Relaxed structures: Pa-3 MgSe2(100) on P212121 GeF2(011)

2 cells of MgSe2(100) on 2 of GeF2(011), with [01-1] along [100]; the film is strained by +3.6% and −3.2% in the plane and −0.1% along its normal. The learned potential PET-MAD placed the film on the substrate, for up to three pairs of terminations. DFT then relaxed up to 6 Å on each side of the interface, with the rest of the substrate held and the rest of the film rigid, and the same atoms of each slab alone.

The interface (80 F, 40 Ge, 24 Mg and 48 Se atoms), relaxed in r2SCAN+rVV10:
192
Lattice="8.8204 0 0 0 9.4416 0 0 0 53.76" pbc="T T F"
F 0.352 3.98 7.028
F 4.762 3.98 7.028
Ge 1.312 5.535 6.991
Ge 5.723 5.535 6.991
F 1.909 8.499 7.199
F 6.319 8.499 7.199
F 0.213 1.136 7.524
F 4.623 1.136 7.524
Ge 3.218 2.316 7.889
Ge 7.628 2.316 7.889
F 4.376 6.393 7.915
F 8.786 6.393 7.915
Ge 1.007 8.966 8.649
Ge 5.417 8.966 8.649
F 2.07 5.08 8.8
F 6.48 5.08 8.8
F 2.417 0.841 9.062
F 6.827 0.841 9.062
F 4.08 2.845 9.481
F 8.491 2.845 9.481
F 2.612 7.481 9.776
F 7.022 7.481 9.776
Ge 3.391 5.87 10.02
Ge 7.801 5.87 10.02
Ge 1.103 2.68 11.13
Ge 5.514 2.68 11.13
F 0.314 1.006 11.407
F 4.724 1.006 11.407
F 1.893 5.616 11.569
F 6.303 5.616 11.569
F 0.178 7.766 11.92
F 4.588 7.766 11.92
F 4.232 3.471 12.193
F 8.643 3.471 12.193
Ge 3.283 9.053 12.231
Ge 7.694 9.053 12.231
Ge 1.078 6.041 13.231
Ge 5.488 6.041 13.231
F 2.027 2.182 13.269
F 6.438 2.182 13.269
F 2.383 7.328 13.541
F 6.793 7.328 13.541
F 4.098 0.055 13.887
F 8.509 0.055 13.887
F 2.517 4.692 14.017
F 6.927 4.692 14.017
Ge 3.332 3.003 14.308
Ge 7.742 3.003 14.308
Ge 1.127 9.347 15.441
Ge 5.537 9.347 15.441
F 0.312 7.657 15.732
F 4.722 7.657 15.732
F 1.893 2.853 15.862
F 6.303 2.853 15.862
F 0.178 5.021 16.207
F 4.588 5.021 16.207
F 4.232 0.726 16.48
F 8.643 0.726 16.48
Ge 3.283 6.309 16.518
Ge 7.694 6.309 16.518
Ge 1.078 3.296 17.518
Ge 5.488 3.296 17.518
F 2.027 8.879 17.556
F 6.438 8.879 17.556
F 2.383 4.584 17.829
F 6.793 4.584 17.829
F 4.098 6.752 18.174
F 8.509 6.752 18.174
F 2.517 1.948 18.304
F 6.927 1.948 18.304
Ge 3.332 0.259 18.595
Ge 7.742 0.259 18.595
Ge 1.127 6.602 19.728
Ge 5.537 6.602 19.728
F 0.312 4.913 20.019
F 4.722 4.913 20.019
F 1.893 0.109 20.149
F 6.303 0.109 20.149
F 0.178 2.277 20.495
F 4.588 2.277 20.495
Ge 3.283 3.565 20.805
Ge 7.694 3.565 20.805
F 4.232 7.424 20.767
F 8.643 7.424 20.767
Ge 1.078 0.552 21.805
Ge 5.488 0.552 21.805
F 2.027 6.135 21.843
F 6.438 6.135 21.843
F 2.37 1.838 22.1
F 6.787 1.82 22.12
F 8.533 3.899 22.461
F 4.115 4.056 22.453
F 2.475 8.655 22.639
F 6.878 8.616 22.676
Ge 7.673 6.935 22.944
Ge 3.257 6.968 22.94
Ge 5.625 3.722 23.839
Ge 1.289 3.802 23.892
F 4.734 2.192 24.174
F 6.251 6.66 24.43
F 1.808 6.785 24.411
F 0.738 2.186 24.505
F 8.691 4.552 24.973
F 4.516 4.617 25.192
F 5.435 9.285 25.511
Ge 8.036 0.285 25.669
F 6.86 2.811 25.816
F 1.015 8.941 25.824
F 2.136 4.014 26.046
Ge 3.835 0.48 26.097
F 7.648 7.848 26.178
F 3.284 7.926 26.165
Ge 5.909 6.93 26.34
Ge 1.574 7.101 26.339
Ge 8.119 3.743 26.736
F 6.968 5.279 26.652
Ge 3.747 3.554 26.786
F 8.113 0.711 27.524
F 3.741 5.24 27.709
F 4.481 0.22 27.85
Se 1.616 8.343 28.999
Se 6.108 3.616 29.054
Se 7.021 7.322 29.145
Se 2.633 2.587 29.153
Mg 8.197 0.294 29.516
Mg 3.86 0.24 29.731
Mg 3.844 5.005 29.699
Mg 8.117 5.035 30.069
Se 0.586 2.615 30.347
Se 1.598 6.365 30.322
Se 6.076 1.668 30.411
Se 5.021 7.317 30.403
Se 3.77 4.028 32.22
Se 8.172 8.762 32.171
Se 2.805 0.234 32.26
Se 7.149 4.965 32.452
Mg 1.569 2.595 32.932
Mg 1.546 7.342 32.915
Mg 5.97 2.569 32.961
Mg 5.974 7.374 32.969
Se 4.745 0.255 33.627
Se 8.199 1.194 33.65
Se 0.377 4.981 33.643
Se 3.755 5.938 33.653
Se 2.553 2.604 35.505
Se 5.976 3.568 35.468
Se 6.964 7.325 35.505
Se 1.566 8.289 35.468
Mg 3.773 0.238 36.175
Mg 8.181 0.239 36.173
Mg 3.771 4.96 36.173
Mg 8.183 4.959 36.175
Se 0.586 2.595 36.835
Se 4.996 7.316 36.835
Se 5.98 1.635 36.871
Se 1.57 6.355 36.871
Se 2.789 0.238 38.723
Se 3.776 3.992 38.688
Se 7.2 4.959 38.723
Se 8.186 8.713 38.688
Mg 1.568 2.603 39.387
Mg 5.982 2.598 39.387
Mg 1.572 7.319 39.387
Mg 5.978 7.324 39.387
Se 4.755 0.245 40.057
Se 8.186 1.202 40.092
Se 0.344 4.965 40.057
Se 3.776 5.923 40.092
Se 2.553 2.604 41.942
Se 5.976 3.568 41.905
Se 6.964 7.325 41.942
Se 1.566 8.289 41.905
Mg 3.737 0.251 42.642
Mg 8.147 4.972 42.642
Mg 8.184 0.199 42.659
Mg 3.774 4.92 42.659
Se 0.544 2.595 43.193
Se 4.954 7.316 43.193
Se 5.969 1.617 43.277
Se 1.559 6.338 43.277
Se 2.842 0.281 45.253
Se 3.847 4.052 45.284
Se 7.252 5.002 45.253
Se 8.257 8.773 45.284
Mg 1.492 2.699 45.623
Mg 5.902 7.42 45.623
Mg 6.094 2.548 45.698
Mg 1.684 7.269 45.698
Se 4.861 0.307 46.517
Se 0.451 5.027 46.517
Se 8.277 1.312 46.648
Se 3.867 6.033 46.648

The strained slab of Pa-3 MgSe2(100) alone (24 Mg and 48 Se atoms), relaxed in r2SCAN+rVV10:
72
Lattice="8.8204 0 0 0 9.4416 0 0 0 30.72" pbc="T T F"
Se 6.08 3.656 6.485
Se 1.67 8.377 6.485
Se 2.658 2.677 6.607
Se 7.068 7.398 6.607
Mg 8.323 0.186 7.439
Mg 3.913 4.907 7.439
Mg 3.696 0.353 7.503
Mg 8.107 5.074 7.503
Se 6.05 1.683 7.856
Se 0.641 2.634 7.877
Se 1.64 6.404 7.856
Se 5.051 7.355 7.877
Se 2.759 0.235 9.939
Se 3.77 3.978 9.863
Se 7.169 4.955 9.939
Se 8.181 8.698 9.863
Mg 1.53 2.61 10.498
Mg 5.985 2.555 10.479
Mg 1.575 7.276 10.479
Mg 5.94 7.331 10.498
Se 4.762 0.24 11.207
Se 8.178 1.196 11.246
Se 0.352 4.961 11.207
Se 3.768 5.917 11.246
Se 5.966 3.546 13.037
Se 1.556 8.267 13.037
Se 2.543 2.583 13.074
Se 6.953 7.303 13.074
Mg 3.763 0.216 13.745
Mg 8.171 0.217 13.742
Mg 3.761 4.938 13.742
Mg 8.173 4.937 13.745
Se 5.97 1.613 14.441
Se 0.576 2.573 14.405
Se 1.56 6.334 14.441
Se 4.986 7.294 14.405
Se 2.779 0.216 16.293
Se 3.766 3.971 16.257
Se 7.189 4.937 16.293
Se 8.176 8.691 16.257
Mg 1.558 2.581 16.956
Mg 5.972 2.577 16.957
Mg 1.562 7.297 16.957
Mg 5.968 7.302 16.956
Se 4.744 0.223 17.627
Se 0.334 4.944 17.627
Se 8.175 1.181 17.662
Se 3.765 5.902 17.662
Se 2.543 2.583 19.512
Se 5.966 3.546 19.475
Se 6.953 7.303 19.512
Se 1.556 8.267 19.475
Mg 3.727 0.23 20.212
Mg 8.174 0.177 20.229
Mg 3.764 4.898 20.229
Mg 8.137 4.95 20.212
Se 5.959 1.596 20.846
Se 0.533 2.574 20.762
Se 1.549 6.316 20.846
Se 4.943 7.294 20.762
Se 2.832 0.259 22.823
Se 7.242 4.98 22.823
Se 3.837 4.03 22.854
Se 8.247 8.751 22.854
Mg 1.482 2.677 23.193
Mg 5.892 7.398 23.193
Mg 6.084 2.526 23.268
Mg 1.674 7.247 23.268
Se 4.851 0.285 24.087
Se 0.441 5.006 24.087
Se 8.267 1.29 24.217
Se 3.857 6.011 24.217
